Relaxed structures from a DFT study of Te on Mo's site in free-standing monolayer 2H-MoTe2

They can include metastable forms and reference structures, such as a clean host or a free molecule. Learned potentials proposed many of the starting structures, and made any amorphous part.

A slab (Mo35Te73, charge +2, net moment 2 μB), relaxed in r2SCAN+rVV10:
108
Lattice="21.2375 0 0 -10.6187 18.3922 0 0 0 20" pbc="T T F"
Te -0.103 2.439 8.04
Te -8.558 17.085 8.041
Te 7.107 2.049 8.236
Te 3.579 2.067 8.171
Te 5.328 5.131 8.236
Te 8.855 5.113 8.249
Te 1.799 5.209 8.199
Te -1.818 5.262 8.183
Te -3.553 8.211 8.241
Te 0.009 8.224 8.248
Te 3.555 8.204 8.245
Te 14.149 8.17 8.248
Te -5.285 11.21 8.241
Te -1.752 11.25 8.249
Te -6.972 14.188 8.183
Te -3.493 14.289 8.249
Te 7.022 14.275 8.248
Te -5.209 17.347 8.199
Te 5.254 17.336 8.248
Te -1.737 17.369 8.245
Te 10.621 2.048 8.254
Te 14.139 2.035 8.275
Te 17.662 2.032 8.284
Te 12.379 5.107 8.259
Te 15.904 5.12 8.257
Te 7.084 8.175 8.254
Te 10.612 8.168 8.259
Te 5.309 11.234 8.27
Te 8.832 11.228 8.275
Te 12.386 11.215 8.258
Te 1.78 11.256 8.257
Te 0.019 14.306 8.256
Te 3.543 14.307 8.304
Te 10.59 14.28 8.284
Te 1.764 17.373 8.271
Te 8.833 17.362 8.616
Te 0.753 0.436 9.848
Mo 7.106 -0.001 10.034
Mo 5.313 3.068 10.014
Mo 8.853 3.071 10.048
Mo 1.808 3.162 9.971
Mo -1.85 3.267 10.008
Mo 7.085 6.131 10.048
Mo -3.555 6.18 10.042
Mo -0.009 6.158 10.023
Mo 3.552 6.155 10.034
Mo -1.776 9.214 10.047
Mo 15.92 9.192 10.05
Mo -7.044 12.225 10.042
Mo -3.528 12.248 10.047
Mo -8.716 15.157 10.008
Mo -5.291 15.307 10.023
Mo -6.976 18.378 9.971
Mo 10.615 0.013 10.061
Mo 12.374 3.065 10.062
Mo 15.905 3.081 10.06
Mo 10.612 6.128 10.055
Mo 14.146 6.14 10.053
Mo 1.785 9.214 10.051
Mo 5.318 9.188 10.061
Mo 8.842 9.184 10.062
Mo 12.39 9.181 10.053
Mo 3.541 12.243 10.074
Mo 10.62 12.236 10.06
Mo 0.008 12.267 10.059
Mo 7.058 12.262 10.079
Mo 8.737 15.167 10.12
Mo -1.747 15.332 10.051
Mo 1.754 15.338 10.074
Mo 5.329 15.339 10.103
Mo 3.529 18.374 10.079
Mo 6.884 18.376 10.12
Te 3.536 2.043 11.791
Te 7.074 2.049 11.829
Te 17.687 2.09 11.842
Te -0.102 2.306 11.838
Te 1.779 5.144 11.823
Te 5.312 5.103 11.829
Te 15.914 5.134 11.847
Te 0.006 8.196 11.833
Te 12.403 11.216 11.846
Te -3.519 14.3 11.832
Te 10.653 14.274 11.842
Te -8.673 17.153 11.837
Te -5.275 17.362 11.823
Te 10.607 2.054 11.862
Te 14.14 2.053 11.859
Te 8.846 5.108 11.853
Te 12.38 5.114 11.855
Te -1.797 5.231 11.865
Te -3.549 8.203 11.853
Te 3.544 8.177 11.853
Te 7.082 8.159 11.861
Te 10.618 8.165 11.855
Te 14.153 8.172 11.857
Te -5.29 11.219 11.853
Te -1.763 11.244 11.854
Te 1.766 11.239 11.867
Te 5.301 11.214 11.873
Te 8.848 11.22 11.859
Te -6.988 14.222 11.865
Te -0.003 14.303 11.867
Te 3.52 14.294 11.864
Te 8.66 17.262 11.869
Te -1.766 17.374 11.853
Te 1.743 17.377 11.873
Te 7.01 14.239 11.96
Te 5.217 17.344 11.96

A slab (Mo35Te73, charge +2, net moment 4 μB), relaxed in r2SCAN+rVV10:
108
Lattice="21.2375 0 0 -10.6187 18.3922 0 0 0 20" pbc="T T F"
Te -0.091 2.368 8.084
Te -1.792 5.224 8.142
Te -6.99 14.229 8.142
Te 7.01 14.26 8.141
Te -8.614 17.131 8.087
Te 5.235 17.334 8.141
Te 14.149 2.041 8.213
Te 17.681 2.048 8.218
Te 3.559 2.055 8.195
Te 7.094 2.052 8.205
Te 10.618 2.052 8.195
Te 5.325 5.118 8.203
Te 8.856 5.113 8.198
Te 12.387 5.111 8.205
Te 15.917 5.123 8.199
Te 1.793 5.172 8.192
Te -3.549 8.193 8.203
Te 0.008 8.204 8.207
Te 3.552 8.19 8.196
Te 7.085 8.17 8.195
Te 10.62 8.173 8.205
Te 14.154 8.173 8.192
Te -5.298 11.223 8.203
Te -1.764 11.243 8.195
Te 1.768 11.244 8.196
Te 5.303 11.225 8.198
Te 8.842 11.234 8.213
Te 12.396 11.225 8.199
Te -3.509 14.298 8.209
Te 0.004 14.301 8.195
Te 3.525 14.297 8.219
Te 10.614 14.289 8.219
Te -5.242 17.36 8.193
Te -1.749 17.373 8.196
Te 1.753 17.373 8.199
Te 8.721 17.297 8.34
Mo 7.111 0.001 10.001
Mo 10.617 0.015 10.001
Te 0.723 0.416 10.001
Mo 5.316 3.07 10.001
Mo 8.859 3.073 10.001
Mo 12.377 3.063 10
Mo 15.919 3.089 10
Mo 1.805 3.153 10
Mo -1.861 3.265 9.999
Mo -3.538 6.147 10
Mo -0.009 6.15 10
Mo 7.09 6.135 10
Mo 10.618 6.131 10
Mo 14.16 6.143 10
Mo 3.557 6.157 10
Mo -1.77 9.21 10
Mo 1.784 9.208 10
Mo 5.321 9.188 10
Mo 8.841 9.189 10
Mo 12.4 9.192 10
Mo 15.916 9.19 10
Mo 3.537 12.241 10
Mo 10.634 12.243 10
Mo -7.063 12.256 10
Mo -3.527 12.254 10
Mo 0.001 12.262 10
Mo 7.051 12.271 10
Mo -8.721 15.147 10
Mo 8.732 15.158 9.999
Mo -5.298 15.311 10.001
Mo -1.75 15.333 10.001
Mo 1.75 15.334 10
Mo 5.322 15.335 9.999
Mo -6.984 18.38 10.001
Mo 3.534 18.364 10
Mo 6.874 18.376 9.999
Te 8.72 17.297 11.66
Te 14.149 2.041 11.787
Te 17.681 2.048 11.781
Te 3.558 2.055 11.806
Te 7.094 2.052 11.797
Te 10.618 2.052 11.806
Te 5.324 5.119 11.798
Te 8.856 5.114 11.803
Te 12.387 5.111 11.795
Te 15.918 5.123 11.801
Te 1.793 5.172 11.807
Te -3.548 8.193 11.797
Te 0.008 8.204 11.792
Te 3.552 8.19 11.804
Te 7.085 8.17 11.806
Te 10.62 8.174 11.796
Te 14.154 8.173 11.808
Te -5.298 11.223 11.797
Te -1.763 11.243 11.805
Te 1.769 11.244 11.804
Te 5.303 11.225 11.801
Te 8.842 11.234 11.787
Te 12.396 11.225 11.801
Te -3.509 14.298 11.792
Te 0.004 14.301 11.805
Te 3.526 14.297 11.78
Te 10.613 14.289 11.781
Te -5.242 17.36 11.81
Te -1.749 17.373 11.805
Te 1.754 17.373 11.801
Te -0.092 2.366 11.915
Te -1.792 5.224 11.857
Te -6.991 14.229 11.859
Te 7.01 14.26 11.858
Te -8.613 17.129 11.916
Te 5.236 17.334 11.858

A slab (Mo35Te73, charge +2), relaxed in r2SCAN+rVV10:
108
Lattice="21.2375 0 0 -10.6187 18.3922 0 0 0 20" pbc="T T F"
Te -0.092 2.404 8.046
Te -8.535 17.072 8.067
Te 7.111 2.048 8.241
Te 17.666 2.035 8.241
Te 3.58 2.057 8.175
Te 5.329 5.123 8.238
Te 8.858 5.112 8.245
Te 15.902 5.124 8.248
Te 1.796 5.184 8.201
Te -1.813 5.256 8.164
Te -3.555 8.215 8.233
Te 0.008 8.219 8.24
Te 3.552 8.192 8.234
Te 7.09 8.174 8.245
Te 14.144 8.179 8.241
Te -1.753 11.25 8.243
Te -6.958 14.186 8.186
Te 7.036 14.3 8.246
Te -5.199 17.343 8.22
Te 5.203 17.331 8.237
Te -1.73 17.368 8.248
Te 10.623 2.047 8.261
Te 14.132 2.031 8.26
Te 12.378 5.108 8.256
Te 10.616 8.176 8.264
Te -5.29 11.216 8.255
Te 5.308 11.232 8.264
Te 8.847 11.244 8.264
Te 12.375 11.24 8.279
Te 1.777 11.252 8.25
Te -3.487 14.288 8.258
Te 0.018 14.304 8.26
Te 3.534 14.301 8.29
Te 10.586 14.338 8.345
Te 1.76 17.372 8.275
Te 8.754 17.359 8.487
Te 0.697 0.37 9.86
Mo 7.124 0 10.043
Mo 1.807 3.131 9.973
Mo 5.313 3.06 10.018
Mo 15.906 3.065 10.034
Mo -1.849 3.261 9.988
Mo 3.549 6.149 10.03
Mo 7.092 6.132 10.044
Mo 14.143 6.148 10.046
Mo -3.548 6.179 10.026
Mo -0.015 6.151 10.012
Mo -1.777 9.215 10.04
Mo 1.787 9.207 10.042
Mo 5.317 9.177 10.047
Mo 15.915 9.186 10.049
Mo -8.671 15.154 10.039
Mo -5.286 15.293 10.039
Mo -6.971 18.385 9.984
Mo 6.891 18.371 10.042
Mo 10.616 0.009 10.069
Mo 8.854 3.077 10.051
Mo 12.385 3.066 10.06
Mo 10.612 6.127 10.054
Mo 8.839 9.2 10.058
Mo 12.397 9.192 10.058
Mo -7.047 12.247 10.059
Mo -3.518 12.245 10.053
Mo 3.536 12.245 10.065
Mo 0.006 12.259 10.057
Mo 7.07 12.259 10.063
Mo 10.602 12.254 10.083
Mo -1.743 15.335 10.058
Mo 1.759 15.331 10.073
Mo 5.314 15.322 10.094
Mo 3.526 18.388 10.08
Mo 8.69 15.223 10.173
Te 3.536 2.043 11.802
Te 7.08 2.053 11.834
Te 17.694 2.063 11.799
Te -0.127 2.279 11.817
Te 1.77 5.13 11.811
Te 5.313 5.103 11.825
Te 15.918 5.121 11.822
Te -1.802 5.223 11.848
Te -3.546 8.195 11.844
Te 0.006 8.188 11.822
Te 3.544 8.171 11.845
Te 10.616 8.171 11.849
Te -3.504 14.293 11.843
Te -5.257 17.363 11.828
Te 10.614 2.058 11.861
Te 14.155 2.058 11.862
Te 8.848 5.112 11.855
Te 12.385 5.116 11.851
Te 7.08 8.162 11.853
Te 14.154 8.17 11.861
Te -5.286 11.212 11.853
Te -1.757 11.235 11.858
Te 1.768 11.231 11.86
Te 5.301 11.208 11.854
Te 8.836 11.226 11.867
Te 12.397 11.227 11.855
Te -6.964 14.216 11.905
Te 0.003 14.296 11.866
Te 3.517 14.288 11.865
Te 10.645 14.317 11.86
Te -8.625 17.157 11.857
Te 5.263 17.345 11.933
Te 8.643 17.257 11.915
Te -1.756 17.372 11.867
Te 1.754 17.375 11.874
Te 6.979 14.205 11.954

A slab (Mo35Te73, net moment 2 μB), relaxed in r2SCAN+rVV10:
108
Lattice="21.2375 0 0 -10.6187 18.3922 0 0 0 20" pbc="T T F"
Te -0.065 2.333 8.067
Te -8.63 17.169 8.068
Te 3.542 2.044 8.202
Te 7.088 2.048 8.208
Te 10.621 2.047 8.206
Te 14.158 2.038 8.208
Te 17.715 2.022 8.246
Te 5.317 5.114 8.207
Te 8.855 5.112 8.202
Te 12.39 5.109 8.207
Te 15.926 5.113 8.206
Te -1.792 5.226 8.158
Te 1.782 5.164 8.21
Te -3.546 8.198 8.201
Te 0.005 8.21 8.201
Te 3.544 8.189 8.195
Te 7.083 8.174 8.206
Te 10.62 8.176 8.207
Te 14.156 8.173 8.202
Te -5.292 11.222 8.201
Te -1.764 11.243 8.198
Te 1.766 11.243 8.2
Te 5.295 11.225 8.198
Te 8.844 11.242 8.208
Te 12.391 11.236 8.207
Te -6.988 14.227 8.157
Te -3.506 14.292 8.202
Te 0.001 14.3 8.2
Te 3.518 14.293 8.21
Te 7.015 14.257 8.169
Te 10.607 14.332 8.248
Te 5.235 17.338 8.169
Te 8.703 17.286 8.197
Te -5.255 17.354 8.21
Te -1.754 17.367 8.195
Te 1.75 17.365 8.199
Mo 10.613 -0.001 10
Te 0.557 0.321 10
Mo 1.789 3.128 10
Mo 5.307 3.064 10
Mo 8.853 3.074 10
Mo 12.388 3.064 10
Mo 15.921 3.073 10
Mo -1.803 3.263 10
Mo 7.088 6.13 10
Mo 10.619 6.131 10
Mo 14.159 6.136 10
Mo -3.546 6.168 10
Mo -0.016 6.176 10
Mo 3.557 6.164 10
Mo -1.77 9.213 10
Mo 1.779 9.208 10
Mo 5.305 9.191 10
Mo 8.847 9.197 10
Mo 12.394 9.194 10
Mo 15.926 9.195 10
Mo -7.05 12.238 10
Mo 3.529 12.246 10
Mo 7.047 12.242 10
Mo -3.525 12.251 10
Mo -0.002 12.26 10
Mo 10.622 12.252 10
Mo -8.692 15.198 10
Mo 8.717 15.241 10.001
Mo -5.279 15.292 10
Mo -1.754 15.329 10
Mo 1.752 15.325 10
Mo 5.288 15.314 10
Mo 6.939 18.323 9.999
Mo -7.012 18.377 10
Mo -3.502 18.39 10
Mo 3.507 18.374 10
Te 3.541 2.044 11.798
Te 7.087 2.048 11.792
Te 10.621 2.047 11.795
Te 14.158 2.039 11.792
Te 17.715 2.022 11.753
Te 5.317 5.114 11.793
Te 8.855 5.112 11.799
Te 12.39 5.109 11.793
Te 15.926 5.113 11.794
Te -1.792 5.226 11.841
Te 1.782 5.163 11.789
Te -3.546 8.198 11.799
Te 0.005 8.21 11.798
Te 3.544 8.189 11.805
Te 7.082 8.174 11.794
Te 10.62 8.176 11.793
Te 14.156 8.173 11.798
Te -5.292 11.222 11.8
Te -1.764 11.243 11.802
Te 1.766 11.243 11.8
Te 5.295 11.225 11.801
Te 8.844 11.242 11.792
Te 12.391 11.236 11.793
Te -6.988 14.227 11.843
Te -3.506 14.291 11.798
Te 0.001 14.299 11.8
Te 3.518 14.292 11.79
Te 7.014 14.256 11.832
Te 10.608 14.331 11.753
Te 5.236 17.338 11.831
Te 8.704 17.286 11.803
Te -5.255 17.354 11.791
Te -1.754 17.367 11.805
Te 1.75 17.365 11.802
Te -0.065 2.333 11.933
Te -8.63 17.169 11.932

A slab (Mo35Te73, net moment 2 μB), relaxed in r2SCAN+rVV10:
108
Lattice="21.2375 0 0 -10.6187 18.3922 0 0 0 20" pbc="T T F"
Te -8.538 17.292 8.059
Te 8.543 17.292 8.058
Te 3.551 2.048 8.235
Te 7.097 2.044 8.207
Te 10.621 2.045 8.205
Te 14.146 2.044 8.206
Te 17.691 2.048 8.235
Te 5.312 5.119 8.215
Te 8.853 5.111 8.206
Te 12.39 5.111 8.206
Te 15.931 5.119 8.216
Te -1.775 5.191 8.159
Te 1.78 5.19 8.159
Te -3.544 8.195 8.199
Te 0.002 8.196 8.217
Te 3.549 8.195 8.198
Te 7.086 8.175 8.204
Te 10.621 8.172 8.204
Te 14.157 8.176 8.204
Te -5.294 11.228 8.198
Te -1.761 11.239 8.198
Te 1.766 11.239 8.198
Te 5.299 11.228 8.198
Te 8.85 11.233 8.206
Te 12.393 11.234 8.206
Te -7.024 14.26 8.199
Te -3.505 14.281 8.201
Te 0.002 14.294 8.201
Te 3.509 14.28 8.201
Te 7.029 14.259 8.199
Te 10.621 14.306 8.216
Te -5.188 17.33 8.169
Te 5.192 17.33 8.168
Te -1.738 17.361 8.196
Te 1.743 17.36 8.196
Te 0.002 2.16 8.337
Mo 5.335 3.07 10.001
Mo 8.858 3.067 10
Mo 12.384 3.066 10
Mo 15.908 3.07 10
Mo -1.825 3.231 10.001
Mo 1.831 3.231 10.002
Mo 0.002 6.142 10.001
Mo 7.087 6.141 10
Mo 10.621 6.133 10
Mo 14.155 6.141 10.001
Mo -3.525 6.17 10.001
Mo 3.53 6.17 10.001
Mo -5.311 9.2 10.001
Mo -1.78 9.214 10.001
Mo 1.785 9.214 10
Mo 5.316 9.199 10
Mo 8.854 9.194 10
Mo 12.389 9.195 10
Mo -7.057 12.234 10.001
Mo -3.525 12.246 10.001
Mo 3.529 12.246 10
Mo 7.061 12.234 10
Mo 0.002 12.257 10
Mo 10.621 12.258 10
Mo -8.762 15.284 10
Mo -5.261 15.303 10.001
Mo -1.752 15.32 10
Mo 1.756 15.32 10
Mo 5.266 15.303 10
Mo 8.767 15.285 10
Te 10.621 17.564 10
Mo -6.885 18.345 10
Mo 6.889 18.344 10
Mo -3.484 18.377 10
Mo 0.003 18.387 10
Mo 3.489 18.377 10
Te 0.003 2.162 11.667
Te 3.552 2.047 11.767
Te 7.097 2.044 11.794
Te 10.621 2.045 11.796
Te 14.146 2.044 11.794
Te 17.691 2.047 11.766
Te 5.312 5.119 11.786
Te 8.853 5.111 11.795
Te 12.39 5.11 11.795
Te 15.931 5.119 11.786
Te -1.775 5.191 11.843
Te 1.78 5.191 11.843
Te -3.544 8.195 11.803
Te 0.002 8.197 11.785
Te 3.549 8.195 11.802
Te 7.086 8.176 11.797
Te 10.621 8.172 11.796
Te 14.156 8.176 11.797
Te -5.294 11.228 11.803
Te -1.761 11.24 11.803
Te 1.766 11.239 11.803
Te 5.299 11.228 11.802
Te 8.85 11.234 11.794
Te 12.392 11.234 11.795
Te -7.025 14.26 11.802
Te -3.505 14.281 11.8
Te 0.002 14.294 11.8
Te 3.51 14.28 11.8
Te 7.029 14.26 11.801
Te 10.621 14.306 11.784
Te -5.188 17.33 11.832
Te 5.192 17.33 11.832
Te -1.738 17.361 11.805
Te 1.744 17.36 11.805
Te -8.538 17.292 11.942
Te 8.543 17.292 11.942

A slab (Mo35Te73), relaxed in r2SCAN+rVV10:
108
Lattice="21.2375 0 0 -10.6187 18.3922 0 0 0 20" pbc="T T F"
Te -0.082 2.369 8.095
Te -8.61 17.139 8.096
Te 3.532 2.04 8.213
Te 7.082 2.045 8.205
Te 10.616 2.045 8.205
Te 14.146 2.039 8.207
Te 17.691 2.041 8.225
Te 5.311 5.112 8.205
Te 8.847 5.109 8.203
Te 12.382 5.109 8.202
Te 15.915 5.116 8.209
Te -1.806 5.233 8.178
Te 1.783 5.182 8.189
Te -3.552 8.206 8.191
Te 0 8.213 8.203
Te 3.542 8.192 8.198
Te 7.078 8.174 8.205
Te 10.615 8.17 8.202
Te 14.152 8.171 8.203
Te -5.289 11.215 8.191
Te -1.764 11.244 8.199
Te 1.766 11.247 8.197
Te 5.291 11.228 8.192
Te 8.838 11.233 8.206
Te 12.387 11.227 8.21
Te -6.991 14.213 8.178
Te -3.508 14.288 8.204
Te 0.003 14.3 8.197
Te 3.524 14.298 8.208
Te 7.032 14.261 8.184
Te 10.612 14.302 8.225
Te -5.241 17.347 8.189
Te 8.757 17.318 8.242
Te -1.754 17.365 8.198
Te 1.749 17.362 8.192
Te 5.247 17.354 8.184
Te 0.643 0.373 10.001
Mo 5.307 3.066 9.999
Mo 8.847 3.066 9.999
Mo 12.38 3.069 9.999
Mo 15.915 3.067 9.999
Mo -1.843 3.237 9.999
Mo 1.775 3.175 9.999
Mo 7.078 6.13 9.999
Mo 10.614 6.129 9.999
Mo 14.147 6.135 9.999
Mo -3.561 6.19 9.999
Mo -0.004 6.176 9.999
Mo 3.549 6.159 9.999
Mo -5.311 9.196 9.999
Mo -1.78 9.212 9.999
Mo 1.773 9.214 9.998
Mo 5.304 9.198 9.998
Mo 8.848 9.189 9.998
Mo 12.386 9.186 9.999
Mo -7.039 12.215 9.999
Mo -3.532 12.246 9.999
Mo 3.53 12.249 9.998
Mo 7.04 12.229 9.998
Mo 0 12.263 9.999
Mo 10.612 12.251 9.998
Mo -8.739 15.179 9.999
Mo -5.274 15.303 9.999
Mo -1.754 15.323 9.999
Mo 1.753 15.326 9.998
Mo 5.29 15.317 9.998
Mo 8.769 15.261 9.997
Mo -6.982 18.344 10
Mo -3.512 18.387 9.999
Mo -0.003 18.389 9.999
Mo 3.491 18.376 9.998
Mo 6.981 18.357 9.997
Te 8.762 17.321 11.745
Te 3.532 2.041 11.785
Te 7.082 2.045 11.792
Te 10.617 2.045 11.793
Te 14.146 2.039 11.79
Te 17.691 2.04 11.771
Te 5.311 5.113 11.793
Te 8.847 5.109 11.794
Te 12.382 5.109 11.795
Te 15.915 5.115 11.788
Te -1.806 5.233 11.82
Te 1.783 5.182 11.809
Te -3.552 8.206 11.806
Te 0 8.213 11.795
Te 3.542 8.193 11.799
Te 7.078 8.174 11.792
Te 10.614 8.17 11.795
Te 14.152 8.171 11.795
Te -5.289 11.215 11.806
Te -1.764 11.244 11.799
Te 1.766 11.248 11.8
Te 5.291 11.228 11.805
Te 8.837 11.233 11.79
Te 12.387 11.227 11.788
Te -6.991 14.213 11.82
Te -3.508 14.288 11.794
Te 0.004 14.3 11.8
Te 3.525 14.298 11.788
Te 7.032 14.261 11.811
Te 10.611 14.302 11.772
Te -5.241 17.347 11.81
Te -1.754 17.365 11.799
Te 1.75 17.362 11.805
Te 5.247 17.354 11.811
Te -0.082 2.37 11.905
Te -8.609 17.138 11.904

A slab (Mo35Te73, net moment 4 μB), relaxed in r2SCAN+rVV10:
108
Lattice="21.2375 0 0 -10.6187 18.3922 0 0 0 20" pbc="T T F"
Te -0.09 2.363 8.066
Te -1.791 5.264 8.139
Te -6.955 14.208 8.138
Te 6.979 14.248 8.133
Te -8.616 17.131 8.067
Te 5.21 17.312 8.133
Te 3.538 2.042 8.216
Te 7.088 2.046 8.209
Te 10.619 2.049 8.203
Te 14.158 2.036 8.21
Te 5.316 5.114 8.208
Te 8.855 5.112 8.202
Te 12.392 5.107 8.211
Te 15.927 5.119 8.206
Te 1.781 5.184 8.205
Te -3.545 8.207 8.202
Te 0.009 8.225 8.201
Te 3.546 8.193 8.194
Te 7.084 8.17 8.203
Te 10.62 8.177 8.211
Te 14.158 8.173 8.2
Te -5.283 11.218 8.201
Te -1.757 11.246 8.195
Te 1.766 11.245 8.197
Te 5.299 11.221 8.206
Te 8.843 11.243 8.21
Te 12.398 11.233 8.207
Te -3.49 14.287 8.201
Te 0.004 14.298 8.197
Te 3.506 14.285 8.211
Te -5.237 17.342 8.204
Te -1.749 17.365 8.195
Te 1.749 17.37 8.207
Te 17.721 2.03 8.275
Te 10.62 14.331 8.275
Te 8.714 17.292 8.334
Mo 10.608 0.007 10.001
Te 0.702 0.403 10.001
Mo 5.312 3.066 10
Mo 8.854 3.073 10
Mo 12.386 3.056 10.001
Mo 15.906 3.085 10.001
Mo 1.764 3.162 10
Mo -1.791 3.334 10
Mo 7.088 6.13 10
Mo 10.617 6.13 10.001
Mo 14.162 6.141 10.001
Mo -3.541 6.177 10
Mo -0.015 6.196 10
Mo 3.556 6.169 10
Mo -1.767 9.222 10.001
Mo 1.783 9.217 10.001
Mo 5.31 9.183 10.001
Mo 8.841 9.197 10.001
Mo 12.4 9.193 10.001
Mo 15.926 9.194 10
Mo -7.039 12.236 10
Mo -3.515 12.249 10.001
Mo 3.526 12.241 10.001
Mo 10.625 12.232 10.001
Mo 0.002 12.262 10.001
Mo 7.049 12.261 10.001
Mo -8.626 15.173 10
Mo 8.646 15.175 10.002
Mo -5.26 15.281 10
Mo -1.744 15.327 10.001
Mo 1.746 15.324 10.001
Mo 5.276 15.307 10.002
Mo -6.996 18.338 10
Mo 6.847 18.292 10.002
Mo -3.497 18.386 10
Mo 3.525 18.366 10.001
Te 17.721 2.032 11.728
Te 10.621 14.33 11.728
Te 8.717 17.293 11.669
Te 3.538 2.042 11.783
Te 7.087 2.046 11.792
Te 10.618 2.049 11.798
Te 14.158 2.036 11.792
Te 5.316 5.114 11.792
Te 8.855 5.111 11.799
Te 12.392 5.108 11.79
Te 15.927 5.12 11.795
Te 1.782 5.184 11.795
Te -3.545 8.206 11.799
Te 0.009 8.225 11.8
Te 3.546 8.192 11.807
Te 7.084 8.17 11.798
Te 10.62 8.177 11.79
Te 14.158 8.173 11.801
Te -5.283 11.218 11.8
Te -1.757 11.246 11.806
Te 1.766 11.245 11.804
Te 5.298 11.22 11.796
Te 8.843 11.242 11.792
Te 12.398 11.232 11.795
Te -3.49 14.287 11.8
Te 0.003 14.298 11.805
Te 3.505 14.284 11.792
Te -5.237 17.342 11.796
Te -1.75 17.366 11.807
Te 1.748 17.37 11.796
Te -0.09 2.363 11.934
Te -1.791 5.264 11.862
Te -6.955 14.208 11.862
Te 6.978 14.247 11.871
Te -8.616 17.131 11.933
Te 5.209 17.312 11.871

A slab (Mo35Te73, charge +1, net moment 3 μB), relaxed in r2SCAN+rVV10:
108
Lattice="21.2375 0 0 -10.6187 18.3922 0 0 0 20" pbc="T T F"
Te -0.087 2.353 8.063
Te 7.009 14.258 8.149
Te -8.625 17.14 8.064
Te 5.234 17.332 8.149
Te 3.549 2.049 8.201
Te 7.09 2.048 8.207
Te 10.615 2.049 8.203
Te 14.148 2.04 8.215
Te 17.688 2.048 8.236
Te 5.319 5.116 8.206
Te 8.853 5.111 8.202
Te 12.385 5.109 8.208
Te 15.916 5.123 8.206
Te -1.797 5.232 8.164
Te 1.786 5.172 8.207
Te -3.546 8.202 8.201
Te 0.007 8.213 8.203
Te 3.547 8.193 8.197
Te 7.082 8.168 8.203
Te 10.617 8.17 8.207
Te 14.155 8.172 8.203
Te -5.289 11.22 8.2
Te -1.76 11.246 8.201
Te 1.769 11.246 8.201
Te 5.302 11.224 8.203
Te 8.841 11.231 8.214
Te 12.394 11.221 8.206
Te -6.986 14.219 8.165
Te -3.504 14.292 8.204
Te 0.005 14.302 8.2
Te 3.524 14.296 8.221
Te 10.618 14.293 8.236
Te -5.247 17.353 8.207
Te -1.751 17.367 8.197
Te 1.753 17.372 8.203
Te 8.72 17.295 8.331
Mo 7.118 0 10.002
Mo 10.614 0.007 10.003
Te 0.693 0.4 9.999
Mo 1.785 3.138 10
Mo 5.31 3.066 10.001
Mo 8.852 3.073 10.002
Mo 12.378 3.063 10.003
Mo 15.911 3.084 10.003
Mo -1.826 3.257 10.001
Mo 7.087 6.128 10.002
Mo 10.616 6.129 10.003
Mo 14.153 6.136 10.003
Mo -3.554 6.171 10.002
Mo -0.011 6.176 10.002
Mo 3.56 6.165 10.002
Mo -1.77 9.213 10.003
Mo 1.781 9.211 10.003
Mo 5.313 9.189 10.003
Mo 8.842 9.187 10.003
Mo 12.391 9.187 10.003
Mo 15.925 9.195 10.003
Mo -7.05 12.229 10.002
Mo 3.537 12.242 10.003
Mo 10.626 12.237 10.003
Mo -3.526 12.252 10.003
Mo 0.004 12.264 10.003
Mo 7.052 12.262 10.003
Mo -8.712 15.181 10.001
Mo 8.722 15.17 10.004
Mo -5.277 15.296 10.002
Mo -1.751 15.329 10.003
Mo 1.752 15.333 10.003
Mo 5.314 15.329 10.004
Mo -7.008 18.369 10
Mo 3.527 18.368 10.004
Mo 6.88 18.359 10.004
Te 8.722 17.296 11.677
Te 3.549 2.049 11.8
Te 7.088 2.048 11.797
Te 10.615 2.049 11.803
Te 14.147 2.041 11.792
Te 17.689 2.05 11.77
Te 5.318 5.115 11.797
Te 8.853 5.111 11.803
Te 12.385 5.109 11.798
Te 15.916 5.123 11.8
Te -1.796 5.232 11.839
Te 1.786 5.171 11.795
Te -3.546 8.201 11.804
Te 0.007 8.212 11.802
Te 3.546 8.192 11.808
Te 7.082 8.167 11.802
Te 10.617 8.17 11.799
Te 14.155 8.172 11.802
Te -5.289 11.22 11.805
Te -1.761 11.245 11.804
Te 1.769 11.245 11.805
Te 5.302 11.223 11.804
Te 8.841 11.231 11.792
Te 12.395 11.221 11.8
Te -6.987 14.22 11.839
Te -3.504 14.292 11.801
Te 0.004 14.302 11.806
Te 3.524 14.296 11.786
Te 10.619 14.293 11.77
Te -5.248 17.354 11.796
Te -1.752 17.368 11.808
Te 1.752 17.372 11.803
Te -0.086 2.352 11.937
Te 7.009 14.257 11.859
Te -8.626 17.141 11.936
Te 5.234 17.333 11.859
